Relaxed point defects in Ba4HfO6 (R-3c)

Each is one defect in a periodic cell, named by the atoms that it adds and removes. Nearby atoms may have rearranged, and its site needn't be the most stable one. Unless it was free, the lattice is the bulk crystal's, which may come from another functional.

One interstitial Cu atom (Ba24CuHf6O36, net moment 1 μB), relaxed in r2SCAN with the lattice free:
67
Lattice="-10.4197 0.072 0.0229 5.1469 9.0386 0.0378 -15.5377 -9.036 -12.9838" pbc="T T T"
O -16.635 -4.381 -12.051
O -13.895 -3.214 -12.087
Ba -14.138 -6.079 -11.986
O -16.258 -1.4 -12.015
Ba -20.675 -6.109 -11.916
Ba -18.913 -2.726 -11.908
O -16.547 -7.652 -11.812
O -11.006 -1.62 -11.786
Ba -13.648 -0.307 -11.821
O -19.074 0.291 -11.748
Hf -15.628 -3.05 -10.826
Ba -12.164 -3.581 -10.112
O -20.056 -4.432 -9.957
O -12.052 -6.268 -9.947
O -14.625 1.664 -9.775
Ba -17.449 -5.793 -9.715
Ba -10.379 0.042 -9.737
Ba -17.032 0.062 -9.71
O -14.922 -4.609 -9.615
O -17.289 -2.758 -9.579
O -14.543 -1.631 -9.586
Hf -20.773 -5.942 -8.653
Cu -12.989 -1.459 -8.645
O -11.435 -1.286 -7.705
O -8.689 -0.159 -7.712
O -11.057 1.692 -7.676
Ba -15.599 -2.959 -7.554
Ba -8.947 -2.979 -7.581
Ba -8.53 2.876 -7.576
O -11.354 -4.581 -7.516
O -5.923 1.515 -7.333
O -13.927 3.351 -7.344
Ba -13.815 0.664 -7.178
Hf -10.351 0.133 -6.465
O -6.904 -3.208 -5.543
Ba -12.331 -2.611 -5.47
O -14.973 -1.298 -5.505
O -9.432 4.735 -5.478
Ba -7.065 -0.191 -5.383
Ba -5.304 3.192 -5.375
O -9.721 -1.517 -5.276
Ba -11.841 3.162 -5.305
O -12.084 0.297 -5.204
O -9.344 1.464 -5.239
Hf -5.185 -2.966 -4.327
O -6.281 1.711 -3.398
O -3.534 2.866 -3.438
O -5.93 4.671 -3.335
Ba -10.382 0.045 -3.242
Ba -3.755 0.033 -3.196
Ba -8.552 3.356 -3.209
Ba -3.357 5.826 -3.22
O -6.236 -1.593 -3.079
O -0.711 4.465 -3.039
O -8.749 6.345 -3.029
Hf -5.221 3.059 -2.153
O -1.692 -0.226 -1.278
O -9.73 1.654 -1.268
O -4.205 7.712 -1.228
Ba -7.084 0.293 -1.087
Ba -1.889 2.762 -1.098
Ba -6.686 6.086 -1.111
Ba -0.059 6.074 -1.065
O -4.511 1.448 -0.972
O -6.907 3.253 -0.869
O -4.16 4.408 -0.909
Hf -10.403 0.046 -0.018

One interstitial N atom (Ba24Hf6NO36, net moment 1 μB), relaxed in r2SCAN with the lattice free:
67
Lattice="-10.4136 0.0491 -0.0107 5.1643 9.0032 0.0121 -15.5911 -8.9637 -12.9918" pbc="T T T"
O -16.697 -4.376 -12.082
O -13.963 -3.149 -12.079
O -16.346 -1.399 -12.085
Ba -13.79 -0.232 -12.118
Ba -14.177 -6.026 -11.925
Ba -20.801 -5.933 -11.944
Ba -18.994 -2.665 -11.949
O -11.067 -1.634 -11.877
O -16.676 -7.631 -11.799
O -19.186 0.276 -11.734
Hf -15.713 -3.042 -10.907
O -12.149 -6.159 -9.945
O -20.177 -4.31 -9.93
O -14.685 1.753 -9.934
Ba -12.298 -3.331 -9.835
Ba -17.173 0.093 -9.752
Ba -17.541 -5.782 -9.741
Ba -10.658 -0.091 -9.744
O -14.959 -4.514 -9.62
O -17.302 -2.708 -9.596
O -13.361 -0.896 -9.627
N -14.606 -1.399 -9.474
Hf -10.436 -5.979 -8.686
O -8.745 -0.157 -7.79
O -11.137 1.609 -7.74
Ba -15.657 -2.979 -7.58
Ba -9.009 -2.965 -7.594
O -11.374 -1.417 -7.598
Ba -8.582 2.769 -7.596
O -11.473 -4.59 -7.444
Ba -13.789 0.397 -7.444
O -5.967 1.475 -7.424
O -13.965 3.288 -7.447
Hf -10.406 0.039 -6.501
O -6.915 -3.209 -5.578
O -14.953 -1.364 -5.579
O -9.425 4.683 -5.576
Ba -12.29 -2.701 -5.446
Ba -7.109 -0.23 -5.426
Ba -11.879 3.058 -5.408
Ba -5.271 3.052 -5.435
O -9.355 1.45 -5.28
O -9.666 -1.506 -5.224
O -12.112 0.262 -5.225
Hf -15.614 -2.944 -4.358
O -3.531 2.806 -3.452
O -6.279 1.649 -3.425
O -5.922 4.614 -3.424
Ba -3.763 0.012 -3.286
Ba -10.386 0.073 -3.271
Ba -8.55 3.303 -3.277
Ba -3.364 5.79 -3.27
O -6.236 -1.617 -3.098
O -0.711 4.406 -3.097
O -8.75 6.256 -3.091
Hf -5.229 3.024 -2.198
O -1.717 -0.21 -1.3
O -4.184 7.683 -1.283
O -9.737 1.64 -1.248
Ba -7.107 0.28 -1.125
Ba -1.906 2.737 -1.129
Ba -6.681 6.029 -1.143
Ba -0.058 5.989 -1.125
O -4.543 1.437 -0.975
O -4.179 4.399 -0.97
O -6.93 3.233 -0.942
Hf -5.255 9.03 -0.021

One interstitial Co atom (Ba24CoHf6O36, net moment 1 μB), relaxed in r2SCAN with the lattice free:
67
Lattice="-10.454 0.0112 -0.1441 5.2174 9.0366 0 -15.8491 -8.9228 -13.1686" pbc="T T T"
O -16.857 -4.209 -12.351
O -19.402 0.536 -12.412
Ba -14.495 -5.872 -12.303
O -14.122 -3.095 -12.29
Ba -21.291 -6.3 -12.195
Ba -19.349 -2.938 -12.195
Co -17.812 -0.275 -12.195
O -16.862 -7.537 -11.955
O -16.314 -1.246 -11.977
O -11.243 -1.426 -11.894
Ba -13.864 -0.213 -11.942
Hf -15.777 -3.027 -10.968
O -20.378 -4.465 -10.283
O -14.727 1.632 -10.075
Ba -17.675 -5.764 -9.97
Ba -10.282 0.165 -9.998
O -12.252 -6.301 -9.872
O -15.083 -4.637 -9.877
Ba -12.403 -3.198 -9.896
O -17.458 -2.885 -9.707
O -14.672 -1.709 -9.636
Ba -16.979 -0.092 -9.518
Hf -15.754 3.078 -8.926
O -11.477 -1.28 -8.041
O -11.132 1.657 -7.94
O -8.738 -0.131 -7.825
Ba -13.804 0.281 -7.763
Ba -15.733 -3.159 -7.735
Ba -9.069 -2.967 -7.713
Ba -8.588 2.783 -7.723
O -14.001 3.345 -7.724
O -11.544 -4.523 -7.583
O -5.933 1.558 -7.378
Hf -10.508 0.048 -6.714
O -15.08 -1.43 -5.85
O -9.493 4.651 -5.676
O -7.014 -3.239 -5.61
Ba -12.441 -2.688 -5.612
Ba -11.955 3.057 -5.609
O -9.909 -1.567 -5.467
Ba -7.163 -0.154 -5.538
O -12.291 0.242 -5.545
Ba -5.214 3.222 -5.538
O -9.546 1.4 -5.371
Hf -5.316 -2.95 -4.363
O -6.296 1.767 -3.699
Ba -10.717 -0.03 -3.486
O -3.539 2.904 -3.494
Ba -8.703 3.36 -3.457
O -5.951 4.721 -3.497
Ba -3.907 0.081 -3.354
Ba -3.429 5.825 -3.364
O -6.356 -1.506 -3.252
O -8.847 6.362 -3.281
O -0.763 4.584 -3.035
Hf -5.305 3.07 -2.295
Ba -7.438 0.424 -1.703
O -9.992 1.613 -1.585
O -4.4 7.649 -1.514
Ba -6.784 6.022 -1.251
O -1.869 -0.218 -1.2
O -4.725 1.402 -1.204
Ba -1.962 2.823 -1.181
O -7.071 3.236 -1.146
Ba -0.11 6.341 -1.079
O -4.308 4.33 -0.938
Hf -0.126 -0.014 -0.109

One interstitial S atom (Ba24Hf6O36S), relaxed in r2SCAN with the lattice free:
67
Lattice="-5.2434 9.0171 -0.1017 5.2806 9.0385 -0.0428 -0.0351 18.1582 -13.134" pbc="T T T"
O -0.986 22.694 -12.294
O 1.758 23.905 -12.194
Ba -3.313 24.433 -12.176
Ba 0.058 30.187 -12.182
Ba 1.504 21.103 -12.104
O -0.734 25.565 -12.116
O -3.508 27.341 -12.102
O 4.684 25.553 -11.914
O -0.977 19.485 -11.805
Ba 2.25 26.724 -11.581
Hf 0.014 24.014 -10.993
O 3.596 20.882 -10.065
O -4.58 22.665 -10.097
Ba -1.325 27.133 -10.126
O 1.118 28.739 -10.086
Ba 0.194 18.108 -9.876
Ba -1.868 21.323 -9.906
O 0.717 22.418 -9.762
Ba 3.409 23.782 -9.84
O -1.709 24.192 -9.749
O 1.032 25.408 -9.669
Hf 0.055 30.101 -8.92
O -1.011 16.73 -7.942
O -0.628 19.679 -7.884
O 1.752 17.892 -7.819
Ba 0 24.021 -7.77
Ba 1.474 15.065 -7.728
Ba -3.369 18.309 -7.689
Ba 1.935 20.813 -7.748
O -1.074 13.449 -7.554
O 4.602 19.524 -7.555
O -3.529 21.309 -7.611
Hf -0.001 18.083 -6.646
O -4.598 16.648 -5.769
O 3.535 14.848 -5.685
O 1.073 22.704 -5.741
Ba -0.008 12.115 -5.568
Ba -1.932 15.339 -5.589
Ba 3.365 17.836 -5.645
Ba -1.466 21.104 -5.602
O -1.768 18.278 -5.464
O 0.623 16.478 -5.407
O 1.014 19.437 -5.34
Hf 5.241 15.1 -4.434
O -0.964 10.726 -3.573
O 1.719 11.984 -3.574
Ba -3.428 12.377 -3.452
O -0.734 13.721 -3.545
Ba 1.369 9.071 -3.381
Ba 1.91 14.863 -3.416
Ba -0.175 18.043 -3.413
O -3.561 15.335 -3.287
O -1.127 7.432 -3.247
O 4.619 13.525 -3.167
Hf -0.023 12.223 -2.37
Ba -2.277 9.383 -1.644
O 1.003 16.679 -1.469
O -4.653 10.625 -1.386
O 3.561 8.814 -1.202
O 0.965 10.629 -1.185
Ba 3.443 11.85 -1.164
Ba -1.472 15.109 -1.165
Ba 0.033 6.184 -1.111
O -1.659 12.215 -1.084
O 1.026 13.49 -1.07
S 0.285 9.3 -0.34
Hf 5.269 9.028 -0.042

One interstitial H atom (Ba24HHf6O36, net moment 1 μB), relaxed in r2SCAN with the lattice free:
67
Lattice="10.3799 -0.0018 0.0137 5.1915 -9.0405 0.0041 15.5544 -9.0462 -12.9424" pbc="T T T"
O 19.691 -13.432 -11.985
O 20.063 -10.463 -12.009
O 22.458 -12.21 -11.927
Ba 22.618 -9.308 -11.853
Ba 25.997 -15.09 -11.814
Ba 17.425 -11.802 -11.849
O 19.706 -16.705 -11.722
Ba 22.064 -15.091 -11.73
O 25.241 -10.648 -11.684
O 17.245 -8.88 -11.694
Hf 20.724 -12.022 -10.77
O 24.226 -15.262 -9.851
O 16.227 -13.477 -9.849
O 21.778 -7.395 -9.818
Ba 18.845 -14.787 -9.656
Ba 24.034 -12.304 -9.703
Ba 15.516 -9.052 -9.705
Ba 19.282 -9.033 -9.696
O 21.39 -13.624 -9.509
O 18.998 -11.817 -9.53
O 21.734 -10.638 -9.51
Hf 25.911 -15.051 -8.598
O 14.491 -10.409 -7.696
O 17.236 -9.235 -7.705
O 14.852 -7.443 -7.709
Ba 17.399 -6.271 -7.556
Ba 16.97 -12.03 -7.541
Ba 20.71 -12.032 -7.541
Ba 12.206 -8.777 -7.549
O 14.498 -13.672 -7.378
O 20.039 -7.589 -7.36
O 12.051 -5.793 -7.365
Hf 15.526 -9.025 -6.468
O 18.997 -12.233 -5.55
O 11 -10.433 -5.579
O 16.556 -4.383 -5.565
Ba 13.65 -11.769 -5.417
Ba 18.851 -9.282 -5.393
Ba 10.328 -6.001 -5.4
Ba 14.095 -6.006 -5.405
O 16.2 -10.618 -5.228
O 13.819 -8.814 -5.226
O 16.558 -7.646 -5.236
Hf 20.713 -12.029 -4.31
O 9.36 -7.412 -3.37
O 12.092 -6.223 -3.393
Ba 7.04 -5.741 -3.384
Ba 11.808 -9.068 -3.255
O 9.649 -4.48 -3.32
Ba 15.547 -9.04 -3.227
Ba 12.244 -3.238 -3.219
O 6.879 -2.736 -3.161
O 9.307 -10.67 -3.086
O 14.854 -4.584 -3.109
Hf 10.475 -6.059 -2.188
O 5.875 -7.536 -1.253
O 13.845 -9.292 -1.219
O 11.389 -1.427 -1.23
Ba 8.505 -8.837 -1.086
Ba 13.787 -6.257 -1.053
Ba 5.252 -3.047 -1.076
Ba 8.932 -2.971 -1.069
O 11.045 -7.615 -0.909
H 7.798 -5.47 -0.948
O 11.384 -4.67 -0.905
O 8.666 -5.957 -0.79
Hf 10.387 -0.023 0.008

One interstitial B atom (BBa24Hf6O36, net moment 1 μB), relaxed in r2SCAN with the lattice free:
67
Lattice="-10.3653 0.0879 0.065 5.1062 9.0008 -0.0655 -15.3914 -8.8661 -12.9362" pbc="T T T"
Ba -18.61 -2.432 -12.389
O -16.36 -4.286 -12.103
Ba -13.914 -5.899 -11.955
O -13.698 -3.034 -11.954
O -16.127 -1.316 -11.988
Ba -20.497 -5.743 -11.854
O -10.988 -1.438 -11.915
Ba -13.59 -0.09 -11.932
O -18.919 0.465 -11.834
O -16.443 -7.52 -11.681
Hf -15.371 -2.946 -10.875
O -11.81 -5.926 -9.945
O -14.478 1.773 -9.916
O -19.503 -4.216 -9.798
Ba -10.134 -0.136 -9.77
Ba -16.924 0.088 -9.782
Ba -17.165 -5.825 -9.71
Ba -12.054 -3.155 -9.68
B -18.848 -2.969 -9.692
O -17.438 -2.999 -9.625
O -14.752 -4.449 -9.53
O -14.659 -1.51 -9.479
Hf -15.45 3.074 -8.588
O -10.94 1.7 -7.792
O -11.384 -1.256 -7.65
Ba -15.636 -2.934 -7.553
O -8.592 -0.082 -7.614
Ba -8.46 2.877 -7.612
Ba -13.634 0.31 -7.532
O -5.841 1.506 -7.536
O -11.211 -4.541 -7.436
O -13.798 3.29 -7.343
Ba -9.041 -2.944 -7.076
Hf -10.333 0.192 -6.492
O -9.352 4.803 -5.665
O -14.853 -1.274 -5.626
O -6.869 -3.122 -5.518
Ba -7.049 -0.158 -5.383
Ba -5.212 3.039 -5.4
Ba -11.811 3.152 -5.406
Ba -12.232 -2.582 -5.342
O -12.082 0.416 -5.275
O -9.331 1.597 -5.258
O -9.669 -1.345 -5.134
Hf -15.486 -2.817 -4.304
O -6.27 1.695 -3.397
O -3.523 2.857 -3.415
O -5.934 4.627 -3.443
Ba -8.519 3.402 -3.288
Ba -3.308 5.835 -3.251
Ba -3.746 0.097 -3.25
Ba -10.43 0.233 -3.235
O -0.63 4.494 -3.194
O -8.638 6.402 -3.191
O -6.07 -1.496 -3.147
Hf -5.234 3.092 -2.17
O -4.343 7.797 -1.406
O -1.789 -0.108 -1.269
Ba -7.068 0.344 -1.158
O -9.751 1.767 -1.208
Ba -6.658 6.133 -1.151
Ba 0.044 6.075 -1.195
Ba -1.872 2.85 -1.125
O -4.221 4.476 -0.983
O -4.566 1.505 -0.901
O -6.909 3.312 -0.896
Hf -0.056 0.052 -0.046

One interstitial Fe atom (Ba24FeHf6O36, net moment 2 μB), relaxed in r2SCAN with the lattice free:
67
Lattice="-10.4537 0.003 -0.1385 5.2244 9.0488 0 -15.8481 -8.9477 -13.1809" pbc="T T T"
O -19.398 0.473 -12.388
Ba -14.467 -5.925 -12.308
O -16.841 -4.268 -12.348
O -14.115 -3.139 -12.307
Ba -21.269 -6.323 -12.204
Ba -19.335 -2.974 -12.204
Fe -17.814 -0.338 -12.204
O -16.859 -7.587 -11.963
O -16.32 -1.304 -12.02
Ba -13.872 -0.236 -11.962
O -11.25 -1.463 -11.922
Hf -15.764 -3.076 -10.974
O -20.361 -4.481 -10.268
O -14.704 1.622 -10.072
Ba -17.661 -5.799 -9.972
Ba -10.309 0.119 -9.998
O -12.234 -6.304 -9.879
O -15.052 -4.667 -9.88
Ba -12.396 -3.232 -9.912
O -17.428 -2.932 -9.702
O -14.672 -1.723 -9.675
Ba -16.946 -0.092 -9.496
Hf -15.73 3.074 -8.927
O -11.469 -1.297 -8.03
O -11.121 1.641 -7.943
O -8.725 -0.139 -7.835
Ba -13.78 0.278 -7.757
Ba -15.704 -3.169 -7.741
Ba -9.046 -2.98 -7.726
Ba -8.572 2.772 -7.735
O -13.979 3.329 -7.719
O -11.531 -4.54 -7.585
O -5.917 1.552 -7.383
Hf -10.488 0.039 -6.713
O -15.059 -1.444 -5.852
O -9.465 4.647 -5.684
O -6.992 -3.242 -5.626
Ba -12.415 -2.702 -5.618
Ba -11.936 3.054 -5.609
O -9.886 -1.571 -5.463
Ba -7.146 -0.166 -5.545
O -12.271 0.235 -5.543
Ba -5.194 3.214 -5.545
O -9.525 1.394 -5.375
Hf -5.298 -2.958 -4.376
O -6.272 1.756 -3.706
Ba -10.697 -0.027 -3.487
O -3.516 2.898 -3.504
Ba -8.673 3.362 -3.471
O -5.931 4.716 -3.508
Ba -3.888 0.068 -3.354
Ba -3.408 5.83 -3.363
O -6.332 -1.52 -3.254
O -8.823 6.347 -3.284
O -0.739 4.573 -3.059
Hf -5.277 3.071 -2.301
Ba -7.41 0.435 -1.732
O -9.96 1.589 -1.553
O -4.405 7.647 -1.526
Ba -6.772 6.012 -1.256
O -1.866 -0.215 -1.209
O -4.693 1.407 -1.21
Ba -1.951 2.803 -1.177
O -7.047 3.233 -1.156
Ba -0.093 6.285 -1.091
O -4.28 4.333 -0.96
Hf -0.132 -0.036 -0.115

One interstitial F atom (Ba24FHf6O36, net moment 1 μB), relaxed in r2SCAN with the lattice free:
67
Lattice="-5.257 9.0248 -0.0117 5.1873 8.9852 0.0277 -0.1183 17.9987 -12.969" pbc="T T T"
O -1.198 22.591 -12.074
O 1.561 23.735 -12.131
O -0.84 25.571 -12.06
Ba 1.323 20.974 -11.927
Ba -3.466 24.252 -11.927
Ba 1.738 26.683 -11.946
Ba -0.117 29.965 -11.928
O -1.187 19.33 -11.765
O 4.383 25.35 -11.758
O -3.692 27.192 -11.753
Hf -0.14 23.976 -10.834
O 3.414 20.868 -9.957
O -4.659 22.669 -9.918
Ba -0.191 17.949 -9.753
Ba -1.97 21.248 -9.753
Ba 3.174 23.711 -9.833
Ba -1.623 27.015 -9.814
O 0.798 28.597 -9.795
O 1.022 25.294 -9.698
O 0.527 22.362 -9.636
O -1.818 24.166 -9.594
Hf -5.301 21.107 -8.752
O 1.512 17.841 -7.802
O -1.205 16.587 -7.705
O -0.869 19.557 -7.74
Ba 1.504 15.076 -7.587
Ba -3.452 18.205 -7.571
Ba 1.683 20.742 -7.607
Ba -0.025 23.982 -7.572
F -0.792 26.353 -7.556
O -3.649 21.277 -7.478
O -1.186 13.382 -7.421
O 4.138 19.898 -7.257
Hf -0.124 17.991 -6.504
O 3.469 14.745 -5.549
O -4.452 16.515 -5.458
O 0.937 22.575 -5.518
Ba 0.054 12.16 -5.367
Ba -1.987 15.279 -5.362
Ba 3.235 17.753 -5.377
Ba -1.511 20.988 -5.379
O 0.615 16.407 -5.293
O 0.896 19.367 -5.271
O -1.811 18.194 -5.225
Hf -0.09 23.976 -4.312
O -1.057 10.648 -3.453
O 1.691 11.768 -3.377
O -0.702 13.601 -3.358
Ba -3.378 12.26 -3.27
Ba -0.064 17.973 -3.258
Ba 1.416 8.965 -3.246
Ba 1.855 14.738 -3.2
O -1.072 7.363 -3.105
O 4.471 13.351 -3.051
O -3.572 15.128 -3.036
Hf -0.032 11.973 -2.166
O 3.479 8.743 -1.256
O -4.576 10.573 -1.278
O 0.99 16.609 -1.248
Ba -0.064 5.972 -1.099
Ba -1.931 9.247 -1.11
Ba 3.304 11.708 -1.09
Ba -1.527 14.97 -1.1
O 0.628 10.375 -0.935
O -1.73 12.156 -0.911
O 1.016 13.345 -0.919
Hf -0.072 17.975 -0.016

One interstitial Al atom (AlBa24Hf6O36, net moment 1 μB), relaxed in r2SCAN with the lattice free:
67
Lattice="10.4013 0.0744 0.0865 5.1354 -9.0698 0.154 15.4297 -8.8369 -12.8551" pbc="T T T"
Ba 21.756 -14.729 -12.159
O 22.257 -11.778 -12.075
O 19.545 -13.114 -11.91
O 19.848 -10.114 -11.837
Ba 22.46 -8.944 -11.778
Ba 17.254 -11.565 -11.748
O 17.092 -8.587 -11.742
O 19.462 -16.477 -11.569
Ba 25.627 -14.779 -11.623
O 25.142 -10.308 -11.482
Hf 20.623 -11.656 -10.707
O 21.593 -13.239 -9.76
O 21.583 -7.088 -9.847
Ba 18.71 -14.606 -9.656
O 16.117 -13.298 -9.707
Ba 15.535 -8.683 -9.551
O 24.03 -14.764 -9.477
Ba 24.065 -11.879 -9.527
Ba 19.204 -8.776 -9.464
O 21.654 -10.381 -9.382
O 19.023 -11.687 -9.343
Al 22.265 -14.751 -9.186
Hf 15.502 -14.857 -8.389
O 14.479 -10.394 -7.58
Ba 12.156 -8.715 -7.466
O 12.089 -5.653 -7.452
Ba 20.793 -12.083 -7.377
O 17.193 -9.115 -7.405
O 14.598 -7.528 -7.396
Ba 16.97 -11.922 -7.339
O 20.136 -7.387 -7.289
O 14.566 -13.591 -7.02
Ba 17.758 -6.397 -6.556
Hf 15.401 -9.042 -6.278
O 10.905 -10.54 -5.439
O 19 -12.275 -5.348
Ba 10.542 -5.978 -5.276
Ba 14.137 -5.972 -5.305
O 16.595 -4.365 -5.308
Ba 13.618 -11.807 -5.19
Ba 18.797 -9.37 -5.092
O 16.156 -10.647 -5.033
O 13.68 -8.945 -5.024
O 16.331 -7.645 -4.883
Hf 15.532 -2.954 -4.225
O 9.295 -7.362 -3.357
O 9.68 -4.418 -3.325
O 12.055 -6.217 -3.203
Ba 11.698 -9.051 -3.116
Ba 6.935 -5.776 -3.081
Ba 12.197 -3.236 -3.105
O 9.163 -10.658 -2.987
Ba 15.408 -9.125 -3.019
O 6.796 -2.732 -3.024
O 14.813 -4.476 -2.907
Hf 10.274 -6 -2.047
O 5.74 -7.537 -1.227
Ba 5.026 -2.841 -1.084
O 11.375 -1.366 -1.136
O 13.741 -9.242 -1.008
Ba 13.554 -6.25 -0.998
Ba 8.846 -2.921 -1.018
Ba 8.356 -8.754 -0.929
O 8.533 -5.79 -0.871
O 10.901 -7.568 -0.771
O 11.293 -4.63 -0.768
Hf 10.34 0.058 0.087

One interstitial C atom (Ba24CHf6O36, net moment 2 μB), relaxed in r2SCAN with the lattice free:
67
Lattice="10.3866 0.0245 -0.0121 5.172 -9.0548 -0.0165 15.5733 -9.0454 -13.011" pbc="T T T"
Ba 17.487 -11.864 -12.165
O 19.828 -13.488 -12.123
O 22.556 -12.291 -12.098
O 20.133 -10.534 -12.085
Ba 22.217 -15.136 -11.973
Ba 25.952 -15.085 -11.954
Ba 22.717 -9.286 -11.934
O 17.35 -8.776 -11.886
O 19.76 -16.775 -11.76
O 25.355 -10.644 -11.818
Hf 20.915 -12.11 -10.919
O 16.246 -13.621 -9.954
O 24.245 -15.323 -9.931
O 21.82 -7.454 -9.936
Ba 18.924 -14.936 -9.784
Ba 24.205 -12.317 -9.763
Ba 15.796 -9.183 -9.752
Ba 19.447 -8.97 -9.825
O 17.781 -11.114 -9.679
O 21.419 -13.659 -9.615
O 21.849 -10.732 -9.635
C 18.855 -11.811 -9.53
Hf 10.432 -6.067 -8.673
O 14.907 -7.495 -7.785
O 14.588 -10.457 -7.73
Ba 20.873 -12.091 -7.589
O 17.313 -9.139 -7.6
Ba 12.3 -8.821 -7.6
Ba 17.487 -6.325 -7.599
O 14.553 -13.741 -7.45
Ba 16.915 -12.14 -7.38
O 20.125 -7.643 -7.446
O 12.111 -5.886 -7.414
Hf 15.572 -9.024 -6.501
O 19.069 -12.28 -5.59
O 11.066 -10.513 -5.579
O 16.645 -4.39 -5.554
Ba 18.895 -9.309 -5.459
Ba 13.687 -11.816 -5.392
Ba 10.383 -6.1 -5.429
Ba 14.154 -6.038 -5.427
O 13.826 -8.829 -5.277
O 16.24 -10.627 -5.224
O 16.544 -7.62 -5.223
Hf 5.204 -3.032 -4.331
O 9.36 -7.435 -3.418
O 12.107 -6.26 -3.426
O 9.734 -4.458 -3.448
Ba 11.815 -9.057 -3.274
Ba 15.539 -9.037 -3.27
Ba 7.061 -5.808 -3.266
Ba 12.274 -3.266 -3.275
O 9.353 -10.709 -3.099
O 14.913 -4.586 -3.091
O 6.933 -2.808 -3.09
Hf 10.392 -6.041 -2.194
O 13.853 -9.258 -1.251
O 5.837 -7.467 -1.285
O 11.439 -1.377 -1.295
Ba 8.518 -8.802 -1.139
Ba 13.718 -6.299 -1.126
Ba 5.236 -3.028 -1.119
Ba 8.973 -3.014 -1.127
O 8.68 -5.815 -0.963
O 11.427 -4.656 -0.969
O 11.062 -7.62 -0.941
Hf 0.032 -0.012 -0.003
